Relaxed surfaces of NaPt2Ga4 (Pnma)

Miller indices refer to the conventional cell with roughly a = 16.8 Å, b = 4.3 Å, c = 6.9 Å. A slab's termination, or an adsorbate's site, needn't be the most stable one. Unless it was free, the lattice is the bulk crystal's, which may come from another functional.

A (101) slab (32 Ga, 8 Na and 16 Pt atoms), relaxed in r2SCAN:
56
Lattice="4.2601 0 0 0 17.8199 0 0 0 26.8354" pbc="T T F"
Na 1.065 9.3 7.537
Ga 1.065 6.116 7.642
Ga 1.065 3.557 7.764
Na 1.065 0.437 7.91
Ga 3.195 11.472 8.178
Ga 1.065 15.12 8.299
Pt 3.195 7.039 8.624
Pt 1.065 12.626 8.642
Pt 3.195 2.77 8.886
Pt 3.195 16.242 9.231
Ga 3.195 13.794 9.679
Ga 3.195 9.288 9.756
Ga 3.195 4.983 10.07
Ga 1.065 7.255 10.142
Ga 3.195 0.719 10.336
Ga 1.065 2.852 10.463
Ga 1.065 16.57 10.631
Ga 1.065 12.029 11.032
Pt 1.065 9.538 11.202
Pt 1.065 5.131 11.552
Pt 1.065 0.889 11.975
Pt 3.195 13.041 12.109
Na 3.195 7.408 12.26
Ga 1.065 14.488 12.332
Ga 3.195 10.482 12.397
Na 3.195 16.526 12.699
Ga 3.195 4.419 12.908
Ga 3.195 1.794 13.096
Ga 1.065 8.856 13.74
Ga 1.065 6.231 13.927
Na 1.065 11.943 14.136
Ga 1.065 0.167 14.438
Ga 3.195 13.981 14.503
Na 1.065 3.241 14.576
Pt 1.065 15.428 14.727
Pt 3.195 9.76 14.861
Pt 3.195 5.518 15.284
Pt 3.195 1.111 15.634
Ga 3.195 16.44 15.803
Ga 3.195 11.899 16.204
Ga 3.195 7.798 16.373
Ga 1.065 9.931 16.499
Ga 3.195 3.395 16.694
Ga 1.065 5.666 16.765
Ga 1.065 1.361 17.08
Ga 1.065 14.675 17.156
Pt 1.065 12.227 17.604
Pt 1.065 7.88 17.95
Pt 1.065 3.61 18.211
Pt 3.195 15.843 18.193
Ga 3.195 13.349 18.536
Ga 1.065 16.997 18.658
Na 3.195 10.212 18.926
Ga 3.195 7.092 19.072
Ga 3.195 4.533 19.193
Na 3.195 1.35 19.299

A (101) slab with H added as an adsorbate (64 Ga, 1 H, 16 Na and 32 Pt atoms), relaxed in r2SCAN with the first 56 atoms held:
113
Lattice="8.5202 0 0 0 17.8199 0 0 0 26.8354" pbc="T T F"
Na 1.065 9.3 6.287
Na 5.325 9.3 6.287
Ga 1.065 6.116 6.392
Ga 5.325 6.116 6.392
Ga 1.065 3.557 6.514
Ga 5.325 3.557 6.514
Na 1.065 0.437 6.66
Na 5.325 0.437 6.66
Ga 3.195 11.472 6.928
Ga 7.455 11.472 6.928
Ga 1.065 15.12 7.049
Ga 5.325 15.12 7.049
Pt 3.195 7.039 7.374
Pt 7.455 7.039 7.374
Pt 1.065 12.626 7.392
Pt 5.325 12.626 7.392
Pt 3.195 2.77 7.636
Pt 7.455 2.77 7.636
Pt 3.195 16.242 7.981
Pt 7.455 16.242 7.981
Ga 3.195 13.794 8.429
Ga 7.455 13.794 8.429
Ga 3.195 9.288 8.506
Ga 7.455 9.288 8.506
Ga 3.195 4.983 8.82
Ga 7.455 4.983 8.82
Ga 1.065 7.255 8.892
Ga 5.325 7.255 8.892
Ga 3.195 0.719 9.086
Ga 7.455 0.719 9.086
Ga 1.065 2.852 9.213
Ga 5.325 2.852 9.213
Ga 1.065 16.57 9.381
Ga 5.325 16.57 9.381
Ga 1.065 12.029 9.782
Ga 5.325 12.029 9.782
Pt 1.065 9.538 9.952
Pt 5.325 9.538 9.952
Pt 1.065 5.131 10.302
Pt 5.325 5.131 10.302
Pt 1.065 0.889 10.725
Pt 5.325 0.889 10.725
Pt 3.195 13.041 10.859
Pt 7.455 13.041 10.859
Na 3.195 7.408 11.01
Na 7.455 7.408 11.01
Ga 3.195 10.482 11.147
Ga 7.455 10.482 11.147
Ga 1.065 14.488 11.082
Ga 5.325 14.488 11.082
Na 3.195 16.526 11.449
Na 7.455 16.526 11.449
Ga 3.195 4.419 11.658
Ga 7.455 4.419 11.658
Ga 3.195 1.794 11.846
Ga 7.455 1.794 11.846
Ga 1.065 8.838 12.48
Ga 5.325 8.834 12.489
Ga 1.065 6.217 12.685
Ga 5.325 6.206 12.669
Na 1.065 11.9 12.891
Na 5.325 11.889 12.882
Ga 1.065 0.142 13.175
Ga 5.325 0.148 13.174
Na 1.065 3.246 13.34
Na 5.325 3.233 13.304
Ga 3.202 13.919 13.279
Ga 7.448 13.919 13.279
Pt 1.065 15.386 13.476
Pt 5.325 15.409 13.493
Pt 3.188 9.678 13.617
Pt 7.462 9.678 13.617
Pt 3.187 5.536 14.019
Pt 7.463 5.536 14.019
Pt 3.2 1.095 14.374
Pt 7.45 1.095 14.374
Ga 3.184 16.422 14.551
Ga 7.466 16.422 14.551
Ga 3.2 11.838 14.941
Ga 7.45 11.838 14.941
Ga 3.134 7.769 15.23
Ga 7.516 7.769 15.23
Ga 5.325 9.836 15.244
Ga 1.065 9.832 15.258
Ga 3.205 3.407 15.417
Ga 7.445 3.407 15.417
Ga 5.325 5.682 15.482
Ga 1.065 5.771 15.565
Ga 1.065 1.305 15.805
Ga 5.325 1.372 15.819
Ga 5.325 14.548 15.874
Ga 1.065 14.562 15.867
Pt 1.065 12.13 16.359
Pt 5.325 12.112 16.386
Pt 5.325 7.834 16.762
Pt 1.065 3.58 16.877
Pt 5.325 3.634 16.938
Pt 3.199 15.73 16.911
Pt 7.452 15.73 16.911
Pt 1.065 7.936 16.997
Ga 3.196 13.243 17.32
Ga 7.455 13.243 17.32
Ga 1.065 16.919 17.335
Ga 5.325 16.941 17.316
Na 3.173 10.144 17.752
Na 7.478 10.144 17.752
Ga 3.162 4.452 17.946
Ga 7.488 4.452 17.946
Ga 3.267 6.996 17.923
Ga 7.384 6.996 17.923
Na 3.183 1.288 17.988
Na 7.468 1.288 17.988
H 1.065 8.802 18.396

A (101) slab with H added as an adsorbate (64 Ga, 1 H, 16 Na and 32 Pt atoms), relaxed in r2SCAN with the first 56 atoms held:
113
Lattice="8.5202 0 0 0 17.8199 0 0 0 26.8354" pbc="T T F"
Na 1.065 9.3 6.287
Na 5.325 9.3 6.287
Ga 1.065 6.116 6.392
Ga 5.325 6.116 6.392
Ga 1.065 3.557 6.514
Ga 5.325 3.557 6.514
Na 1.065 0.437 6.66
Na 5.325 0.437 6.66
Ga 3.195 11.472 6.928
Ga 7.455 11.472 6.928
Ga 1.065 15.12 7.049
Ga 5.325 15.12 7.049
Pt 3.195 7.039 7.374
Pt 7.455 7.039 7.374
Pt 1.065 12.626 7.392
Pt 5.325 12.626 7.392
Pt 3.195 2.77 7.636
Pt 7.455 2.77 7.636
Pt 3.195 16.242 7.981
Pt 7.455 16.242 7.981
Ga 3.195 13.794 8.429
Ga 7.455 13.794 8.429
Ga 3.195 9.288 8.506
Ga 7.455 9.288 8.506
Ga 3.195 4.983 8.82
Ga 7.455 4.983 8.82
Ga 1.065 7.255 8.892
Ga 5.325 7.255 8.892
Ga 3.195 0.719 9.086
Ga 7.455 0.719 9.086
Ga 1.065 2.852 9.213
Ga 5.325 2.852 9.213
Ga 1.065 16.57 9.381
Ga 5.325 16.57 9.381
Ga 1.065 12.029 9.782
Ga 5.325 12.029 9.782
Pt 1.065 9.538 9.952
Pt 5.325 9.538 9.952
Pt 1.065 5.131 10.302
Pt 5.325 5.131 10.302
Pt 1.065 0.889 10.725
Pt 5.325 0.889 10.725
Pt 3.195 13.041 10.859
Pt 7.455 13.041 10.859
Na 3.195 7.408 11.01
Na 7.455 7.408 11.01
Ga 3.195 10.482 11.147
Ga 7.455 10.482 11.147
Ga 1.065 14.488 11.082
Ga 5.325 14.488 11.082
Na 3.195 16.526 11.449
Na 7.455 16.526 11.449
Ga 3.195 4.419 11.658
Ga 7.455 4.419 11.658
Ga 3.195 1.794 11.846
Ga 7.455 1.794 11.846
Ga 1.065 8.843 12.492
Ga 5.325 8.837 12.498
Ga 1.065 6.221 12.678
Ga 5.325 6.214 12.678
Na 1.065 11.927 12.885
Na 5.325 11.921 12.882
Ga 1.065 0.143 13.175
Ga 5.325 0.143 13.18
Na 1.065 3.227 13.309
Ga 3.2 13.942 13.264
Ga 7.45 13.942 13.264
Na 5.325 3.211 13.357
Pt 1.065 15.404 13.472
Pt 5.325 15.403 13.498
Pt 3.195 9.757 13.613
Pt 7.455 9.757 13.613
Pt 3.193 5.497 14.041
Pt 7.458 5.497 14.041
Pt 3.183 1.074 14.368
Pt 7.468 1.074 14.368
Ga 3.193 16.404 14.546
Ga 7.457 16.404 14.546
Ga 3.197 11.907 14.956
Ga 7.453 11.907 14.956
Ga 3.195 7.784 15.1
Ga 7.455 7.784 15.1
Ga 1.065 9.938 15.257
Ga 5.325 9.938 15.262
Ga 3.176 3.349 15.434
Ga 7.474 3.349 15.434
Ga 1.065 5.64 15.523
Ga 5.325 5.625 15.526
Ga 5.325 1.162 15.855
Ga 1.065 1.343 15.856
Ga 1.065 14.674 15.926
Ga 5.325 14.706 15.959
Pt 1.065 12.217 16.389
Pt 5.325 12.23 16.385
Pt 1.065 7.867 16.681
Pt 5.325 7.856 16.675
Pt 5.325 3.501 16.881
Pt 3.212 15.851 16.932
Pt 7.439 15.851 16.932
Pt 1.065 3.595 16.973
Ga 3.188 13.361 17.3
Ga 7.462 13.361 17.3
Ga 1.065 16.997 17.412
Na 3.195 10.196 17.68
Na 7.455 10.196 17.68
Ga 5.325 17.012 17.683
Ga 3.188 7.046 17.794
Ga 7.462 7.046 17.794
Ga 3.24 4.486 17.913
Ga 7.41 4.486 17.913
Na 3.269 1.304 18.185
Na 7.381 1.304 18.185
H 5.325 0.038 19.092

A (101) slab with H added as an adsorbate (64 Ga, 1 H, 16 Na and 32 Pt atoms), relaxed in r2SCAN with the first 56 atoms held:
113
Lattice="8.5202 0 0 0 17.8199 0 0 0 26.8354" pbc="T T F"
Na 1.065 9.3 6.287
Na 5.325 9.3 6.287
Ga 1.065 6.116 6.392
Ga 5.325 6.116 6.392
Ga 1.065 3.557 6.514
Ga 5.325 3.557 6.514
Na 1.065 0.437 6.66
Na 5.325 0.437 6.66
Ga 3.195 11.472 6.928
Ga 7.455 11.472 6.928
Ga 1.065 15.12 7.049
Ga 5.325 15.12 7.049
Pt 3.195 7.039 7.374
Pt 7.455 7.039 7.374
Pt 1.065 12.626 7.392
Pt 5.325 12.626 7.392
Pt 3.195 2.77 7.636
Pt 7.455 2.77 7.636
Pt 3.195 16.242 7.981
Pt 7.455 16.242 7.981
Ga 3.195 13.794 8.429
Ga 7.455 13.794 8.429
Ga 3.195 9.288 8.506
Ga 7.455 9.288 8.506
Ga 3.195 4.983 8.82
Ga 7.455 4.983 8.82
Ga 1.065 7.255 8.892
Ga 5.325 7.255 8.892
Ga 3.195 0.719 9.086
Ga 7.455 0.719 9.086
Ga 1.065 2.852 9.213
Ga 5.325 2.852 9.213
Ga 1.065 16.57 9.381
Ga 5.325 16.57 9.381
Ga 1.065 12.029 9.782
Ga 5.325 12.029 9.782
Pt 1.065 9.538 9.952
Pt 5.325 9.538 9.952
Pt 1.065 5.131 10.302
Pt 5.325 5.131 10.302
Pt 1.065 0.889 10.725
Pt 5.325 0.889 10.725
Pt 3.195 13.041 10.859
Pt 7.455 13.041 10.859
Na 3.195 7.408 11.01
Na 7.455 7.408 11.01
Ga 3.195 10.482 11.147
Ga 7.455 10.482 11.147
Ga 1.065 14.488 11.082
Ga 5.325 14.488 11.082
Na 3.195 16.526 11.449
Na 7.455 16.526 11.449
Ga 3.195 4.419 11.658
Ga 7.455 4.419 11.658
Ga 3.195 1.794 11.846
Ga 7.455 1.794 11.846
Ga 1.062 8.844 12.49
Ga 5.329 8.844 12.49
Ga 1.059 6.227 12.663
Ga 5.331 6.227 12.663
Na 1.071 11.919 12.891
Na 5.319 11.919 12.891
Ga 1.077 0.159 13.185
Ga 5.313 0.159 13.185
Na 1.067 3.23 13.32
Na 5.323 3.23 13.32
Ga 3.195 13.933 13.281
Ga 7.455 13.939 13.273
Pt 1.071 15.41 13.484
Pt 5.32 15.41 13.484
Pt 3.195 9.716 13.626
Pt 7.455 9.766 13.621
Pt 3.195 5.537 14
Pt 7.455 5.485 14.041
Pt 3.195 1.123 14.414
Pt 7.455 1.082 14.376
Ga 3.195 16.441 14.55
Ga 7.455 16.415 14.552
Ga 3.195 11.868 14.977
Ga 7.455 11.904 14.969
Ga 7.455 7.783 15.08
Ga 3.195 7.767 15.222
Ga 1.082 9.915 15.269
Ga 5.309 9.915 15.269
Ga 3.195 3.435 15.447
Ga 7.455 3.363 15.466
Ga 1.081 5.641 15.478
Ga 5.309 5.641 15.478
Ga 1.054 1.36 15.834
Ga 5.337 1.36 15.834
Ga 1.062 14.605 15.886
Ga 5.328 14.605 15.886
Pt 1.066 12.176 16.418
Pt 5.324 12.176 16.418
Pt 1.044 7.835 16.649
Pt 5.346 7.835 16.649
Pt 3.195 15.787 16.92
Pt 7.455 15.8 16.931
Pt 1.081 3.62 16.951
Pt 5.31 3.62 16.951
Ga 3.195 13.304 17.341
Ga 7.455 13.308 17.343
Ga 1.075 16.981 17.349
Ga 5.315 16.981 17.349
Na 7.455 10.159 17.686
Ga 7.455 7.034 17.794
Ga 3.195 4.741 17.881
Na 3.195 10.201 17.86
Na 7.455 1.309 18.048
Na 3.195 1.435 18.034
Ga 7.455 4.476 17.957
Ga 3.195 7.239 18.038
H 3.195 8.208 19.324
